Relaxed structures from a DFT study of a stack of nitrided SiO2 on Si(110)

They can include metastable forms and reference structures, such as a clean host or a free molecule. Learned potentials proposed many of the starting structures, and made any amorphous part.

A periodic cell (H4N8O68Si155), relaxed in r2SCAN:
235
Lattice="10.8886 0 0 0 11.5491 0 -0.726 -0.4287 31.4864" pbc="T T T"
Si 1.327 7.774 0.529
Si 2.542 5.647 0.678
Si 7.751 1.774 0.861
Si 7.964 5.517 0.931
Si 6.672 7.494 0.916
Si 2.812 9.534 0.874
Si 6.541 11.34 0.917
Si 7.96 9.453 1.019
Si 1.25 11.349 0.968
Si 2.352 1.89 1.064
Si 1.084 3.863 1.079
Si 6.506 3.701 1.153
Si 10.782 7.616 2.594
Si 9.323 1.779 2.69
Si 3.831 5.714 2.728
Si 9.351 5.716 2.81
Si 5.302 7.541 2.84
Si 3.791 1.774 2.938
Si 10.606 3.753 2.921
Si 3.961 9.477 2.888
Si 9.358 9.495 2.89
Si 5.22 11.429 2.863
Si 10.732 11.415 2.867
Si 5.104 3.739 2.97
Si 1.137 7.59 4.643
Si 7.978 1.808 4.666
Si 2.489 5.673 4.677
Si 7.977 5.683 4.742
Si 2.514 9.491 4.744
Si 6.625 11.438 4.748
Si 1.148 3.728 4.781
Si 6.611 3.745 4.768
Si 6.613 7.579 4.779
Si 7.975 9.499 4.792
Si 1.153 11.42 4.81
Si 2.49 1.794 4.86
Si 9.319 1.812 6.629
Si 3.869 5.658 6.615
Si 10.68 7.587 6.613
Si 3.897 1.809 6.732
Si 5.254 3.741 6.689
Si 10.682 3.735 6.692
Si 9.326 5.66 6.673
Si 5.232 7.581 6.677
Si 3.877 9.507 6.67
Si 9.315 9.503 6.717
Si 5.252 11.428 6.68
Si 10.669 11.426 6.708
Si 1.156 -0.114 8.617
Si 2.526 1.807 8.644
Si 7.96 1.807 8.569
Si 1.162 3.731 8.599
Si 6.605 3.738 8.606
Si 2.517 5.659 8.554
Si 7.967 5.663 8.604
Si 1.155 7.584 8.554
Si 6.594 7.579 8.603
Si 2.514 9.51 8.59
Si 7.955 9.502 8.635
Si 6.599 11.428 8.618
Si -0.203 -0.118 10.536
Si 9.326 1.805 10.498
Si -0.199 3.731 10.512
Si 5.236 3.737 10.515
Si 3.87 5.66 10.486
Si 9.33 5.661 10.532
Si -0.197 7.587 10.505
Si 5.229 7.585 10.515
Si 3.87 9.508 10.518
Si 5.238 -0.121 10.554
Si 3.883 1.806 10.567
Si 9.324 9.507 10.554
Si 7.954 1.798 12.417
Si 1.159 3.725 12.43
Si 6.605 3.728 12.421
Si 2.515 5.663 12.412
Si 1.154 7.59 12.443
Si 6.596 7.594 12.431
Si 2.523 9.515 12.45
Si 1.158 -0.116 12.46
Si 6.599 -0.118 12.49
Si 2.527 1.797 12.497
Si 7.954 5.669 12.454
Si 7.965 9.509 12.487
Si -0.272 3.721 14.291
Si 5.225 3.713 14.316
Si 3.915 5.661 14.303
Si -0.215 -0.116 14.37
Si 3.88 1.78 14.443
Si 9.286 1.781 14.351
Si 9.309 5.667 14.387
Si -0.209 7.592 14.381
Si 5.255 7.607 14.356
Si 3.909 9.541 14.361
Si 9.327 9.518 14.42
Si 5.292 -0.119 14.471
Si 1.108 3.736 16.15
Si 6.583 3.698 16.206
Si 2.493 5.625 16.152
Si 1.271 7.613 16.217
Si 6.681 7.634 16.235
Si 1.074 -0.131 16.335
Si 2.414 1.815 16.314
Si 7.947 1.795 16.297
Si 7.913 5.645 16.302
Si 2.543 9.572 16.261
Si 8.074 9.518 16.427
Si 6.614 -0.163 16.478
Si 3.922 5.644 17.968
Si 5.216 7.57 18.015
Si 5.224 3.721 18.092
Si -0.167 3.781 18.082
Si 9.425 5.71 18.084
Si 0.002 7.507 18.149
Si 3.738 1.79 18.242
Si 9.318 1.879 18.2
Si 3.79 9.39 18.248
Si -0.266 -0.063 18.32
Si 5.081 -0.092 18.349
Si 9.479 9.382 18.39
O 0.945 3.976 19.301
O 6.325 4.023 19.319
H 8.449 1.95 19.41
O 3.197 5.831 19.436
O 5.936 7.47 19.489
O 2.749 8.912 19.454
O 0.714 0.238 19.608
O 9.05 5.947 19.701
N 0.649 7.093 19.765
O 8.619 9.034 19.761
O 5.623 0.412 19.88
N 3.152 1.426 19.905
Si 1.846 8.075 20.537
Si 1.651 1.053 20.635
Si 10.275 6.344 20.734
Si 4.608 1.297 20.843
Si 1.039 3.916 20.927
Si 5.993 4.049 20.915
Si 3.437 5.685 21.036
O 4.951 2.851 21.13
Si 5.908 7.144 21.067
O 0.881 2.343 21.28
N 5.181 5.555 21.337
Si 8.539 8.464 21.287
O 1.096 9.244 21.387
O 2.501 4.425 21.451
O 7.419 7.324 21.534
N -0.238 4.883 21.589
O 7.332 3.576 21.714
N 2.815 7.168 21.696
O 9.833 7.575 21.706
O 1.996 0.117 21.894
O 5.136 8.307 21.899
O 8.292 9.769 22.184
O 4.656 0.658 22.319
O 8.234 0.913 22.332
Si 1.698 10.225 22.516
Si 7.8 2.433 22.796
Si 3.794 8.131 22.787
O 3.067 9.547 23.058
Si 8.035 11.032 23.135
Si 10.001 4.509 23.157
O 9.174 3.103 23.366
O 8.977 5.664 23.639
Si 5.502 0.764 23.696
O 6.471 2.112 23.735
O 0.649 10.423 23.694
O 6.525 11.049 23.737
O 0.474 4.48 24.049
O 4.213 7.564 24.25
O 9.043 10.866 24.379
O 6.74 6.849 24.506
O 4.406 0.68 24.895
Si 8.152 6.169 24.944
Si -0.348 10.625 24.917
Si 5.323 6.976 25.28
Si 0.919 5.19 25.423
O 0.786 6.826 25.389
O 4.819 5.515 25.695
O 9.04 7.312 25.662
O 0.044 0.408 25.754
O 2.385 4.637 25.837
H 7.872 5.046 25.846
O -0.211 9.311 25.862
Si -0.373 7.724 26.146
Si 4.126 -0.075 26.302
O 4.944 10.102 26.289
O -0.248 4.76 26.465
Si 3.823 4.679 26.618
O 5.547 7.73 26.71
O 2.597 11.071 26.712
O 4.633 3.283 26.828
Si -0.445 0.804 27.243
O 8.957 0.16 27.388
Si 5.607 9.176 27.423
O 4.728 0.803 27.51
O -0.459 2.386 27.488
O 7.126 9.686 27.641
O -0.274 7.442 27.739
Si -0.2 3.936 27.837
Si 4.842 2.291 28.096
O 3.57 5.318 28.091
Si 1.882 10.737 28.146
O 0.6 0.15 28.303
O 1.476 9.193 28.399
Si 8.193 10.66 28.352
O 1.254 4.167 28.483
O 9.587 4.543 28.855
O 4.791 9.213 28.852
O 6.204 2.287 28.972
Si 0.69 7.875 28.958
O 9.333 9.72 29.006
O 3.634 2.697 29.072
Si 2.313 5.216 29.12
O 1.765 6.718 29.246
O 2.95 11.051 29.34
O 7.438 -0.012 29.481
O 8.605 2.383 29.789
Si 7.256 1.524 29.974
Si 3.988 10 30.04
Si 9.124 3.844 30.236
H 2.725 0.974 30.522
N -0.117 8.019 30.489
Si 9.664 9.337 30.538
Si 3.436 3.103 30.624
N 2.643 4.645 30.705
O 8.06 4.794 30.998
O 3.113 9.052 31.034
O 4.971 10.876 30.971
N 2.64 1.729 31.197
O -0.498 3.542 31.168
H 5.069 7.101 31.195
O 8.271 8.935 31.23
O -0.571 10.658 31.231
O 4.887 3.361 31.269

A periodic cell (H4N8O68Si155), relaxed in HSE06:
235
Lattice="10.8886 0 0 0 11.5491 0 -0.726 -0.4287 31.4864" pbc="T T T"
Si 1.331 7.777 0.548
Si 2.539 5.65 0.695
Si 7.74 1.768 0.876
Si 7.967 5.515 0.947
Si 6.682 7.494 0.941
Si 2.816 9.534 0.896
Si 6.541 11.329 0.939
Si 1.258 11.351 0.998
Si 2.357 1.895 1.076
Si 1.083 3.865 1.095
Si 7.969 9.45 1.052
Si 6.506 3.702 1.175
Si 10.787 7.617 2.61
Si 9.32 1.779 2.701
Si 3.832 5.715 2.741
Si 9.356 5.717 2.824
Si 3.796 1.777 2.948
Si 10.606 3.751 2.936
Si 5.305 7.539 2.857
Si 3.966 9.475 2.907
Si 9.368 9.496 2.916
Si 5.22 11.429 2.881
Si 10.733 11.42 2.888
Si 5.106 3.742 2.991
Si 7.979 1.808 4.675
Si 2.49 5.673 4.688
Si 1.139 7.59 4.655
Si 1.151 3.728 4.792
Si 6.616 3.746 4.782
Si 7.981 5.684 4.753
Si 6.616 7.578 4.794
Si 2.514 9.491 4.755
Si 7.976 9.499 4.808
Si 1.157 11.423 4.825
Si 6.628 11.439 4.761
Si 2.494 1.796 4.868
Si 9.321 1.812 6.634
Si 3.872 5.658 6.621
Si 10.681 7.588 6.621
Si 3.901 1.811 6.737
Si 5.256 3.743 6.697
Si 10.683 3.736 6.699
Si 9.329 5.66 6.681
Si 5.233 7.581 6.686
Si 3.88 9.507 6.676
Si 9.318 9.504 6.727
Si 5.253 11.428 6.686
Si 10.67 11.427 6.717
Si 1.159 -0.113 8.62
Si 2.527 1.808 8.645
Si 7.96 1.808 8.57
Si 1.165 3.731 8.602
Si 6.608 3.74 8.61
Si 2.518 5.66 8.555
Si 7.968 5.664 8.607
Si 1.157 7.585 8.556
Si 6.596 7.579 8.606
Si 2.515 9.511 8.592
Si 7.956 9.503 8.64
Si 6.601 11.43 8.621
Si -0.201 -0.116 10.535
Si 9.329 1.806 10.494
Si -0.198 3.732 10.51
Si 5.236 3.738 10.514
Si 3.871 5.661 10.483
Si 9.332 5.662 10.53
Si -0.196 7.588 10.503
Si 5.23 7.586 10.514
Si 3.872 9.509 10.516
Si 5.238 -0.12 10.553
Si 3.885 1.807 10.565
Si 9.327 9.508 10.553
Si 7.954 1.799 12.407
Si 1.161 3.726 12.425
Si 6.608 3.729 12.414
Si 2.514 5.664 12.405
Si 7.955 5.669 12.447
Si 1.155 7.59 12.438
Si 6.599 7.594 12.425
Si 2.523 9.515 12.443
Si 1.16 -0.115 12.454
Si 6.601 -0.118 12.483
Si 2.528 1.798 12.491
Si 7.965 9.51 12.481
Si 9.286 1.781 14.337
Si -0.271 3.72 14.283
Si 5.226 3.714 14.306
Si 3.918 5.662 14.29
Si 5.256 7.609 14.345
Si 3.911 9.542 14.348
Si -0.215 -0.115 14.359
Si 3.884 1.781 14.432
Si 9.309 5.667 14.378
Si -0.21 7.593 14.372
Si 9.327 9.52 14.409
Si 5.293 -0.118 14.46
Si 1.113 3.736 16.137
Si 2.493 5.626 16.133
Si 6.584 3.699 16.194
Si 1.272 7.614 16.201
Si 6.683 7.636 16.22
Si 2.54 9.574 16.241
Si 1.077 -0.128 16.319
Si 2.417 1.814 16.297
Si 7.944 1.794 16.275
Si 7.913 5.647 16.288
Si 8.072 9.521 16.411
Si 6.611 -0.163 16.465
Si 3.922 5.642 17.948
Si 5.21 7.57 17.991
Si 5.219 3.715 18.075
Si -0.169 3.782 18.062
Si 9.434 5.716 18.063
Si 0.005 7.513 18.136
Si 3.736 1.785 18.229
Si 9.318 1.881 18.169
Si 3.785 9.389 18.225
Si -0.264 -0.055 18.298
Si 5.074 -0.095 18.335
Si 9.482 9.389 18.366
O 0.92 3.978 19.297
O 6.315 4.014 19.301
H 8.452 1.948 19.379
O 3.197 5.83 19.413
O 2.746 8.913 19.428
O 5.919 7.475 19.467
O 0.7 0.259 19.592
O 9.066 5.942 19.679
N 0.651 7.101 19.749
O 8.622 9.045 19.734
O 5.609 0.403 19.866
N 3.147 1.418 19.886
Si 1.852 8.079 20.518
Si 1.646 1.059 20.62
Si 10.277 6.35 20.717
Si 4.6 1.293 20.827
Si 1.033 3.925 20.918
Si 5.983 4.043 20.894
Si 3.437 5.69 21.011
Si 5.904 7.142 21.04
O 4.937 2.849 21.101
O 0.891 2.352 21.272
N 5.178 5.553 21.309
Si 8.533 8.473 21.255
O 2.495 4.439 21.432
O 1.105 9.242 21.374
O 7.417 7.332 21.495
N -0.237 4.897 21.588
O 7.313 3.566 21.697
N 2.825 7.173 21.671
O 9.825 7.584 21.677
O 1.986 0.117 21.874
O 5.142 8.3 21.882
O 8.283 9.778 22.149
O 4.659 0.669 22.309
O 8.236 0.92 22.319
Si 1.705 10.225 22.5
Si 7.795 2.436 22.782
Si 3.801 8.132 22.766
O 3.076 9.549 23.028
Si 8.039 11.035 23.109
Si 9.994 4.521 23.152
O 9.163 3.118 23.344
O 8.97 5.67 23.641
Si 5.508 0.764 23.684
O 6.474 2.111 23.727
O 0.671 10.417 23.69
O 6.534 11.055 23.716
O 0.457 4.482 24.055
O 4.22 7.579 24.233
O 9.057 10.857 24.34
O 6.733 6.841 24.525
O 4.42 0.671 24.89
Si -0.344 10.608 24.898
Si 8.144 6.154 24.951
Si 5.312 6.991 25.28
Si 0.906 5.169 25.438
O 0.774 6.802 25.42
O 4.78 5.543 25.699
O 9.031 7.283 25.686
O 0.039 0.383 25.751
O 2.372 4.617 25.846
H 7.865 5.017 25.836
O -0.223 9.287 25.831
Si -0.384 7.711 26.157
Si 4.141 -0.063 26.308
O 4.995 10.14 26.325
O -0.252 4.724 26.48
Si 3.805 4.696 26.63
O 5.531 7.749 26.706
O 2.622 11.044 26.717
O 4.648 3.324 26.853
Si -0.437 0.776 27.243
O 8.969 0.129 27.396
Si 5.618 9.177 27.447
O 4.701 0.848 27.505
O -0.458 2.355 27.503
O 7.141 9.656 27.688
O -0.288 7.464 27.753
Si -0.204 3.905 27.852
Si 4.842 2.321 28.109
O 3.537 5.334 28.097
Si 1.903 10.718 28.148
O 0.62 0.129 28.291
O 1.489 9.179 28.411
Si 8.2 10.651 28.377
O 1.244 4.147 28.504
O 9.583 4.517 28.865
O 4.793 9.202 28.869
O 6.199 2.289 28.988
Si 0.68 7.878 28.974
O 9.338 9.728 29.049
O 3.64 2.726 29.09
Si 2.293 5.207 29.135
O 1.727 6.699 29.266
O 2.962 11.038 29.348
O 7.439 -0.002 29.482
O 8.594 2.385 29.828
Si 7.247 1.526 29.989
Si 3.991 9.988 30.057
Si 9.12 3.845 30.256
H 2.718 0.984 30.525
N -0.111 8.026 30.514
Si 3.432 3.113 30.644
Si 9.671 9.341 30.575
N 2.636 4.651 30.722
O 8.062 4.803 31.014
O 4.98 10.85 30.992
O 3.11 9.054 31.055
N 2.635 1.734 31.203
O -0.506 3.55 31.192
H 5.086 7.11 31.218
O 4.875 3.366 31.301
O 8.283 8.937 31.269
O -0.562 10.657 31.266
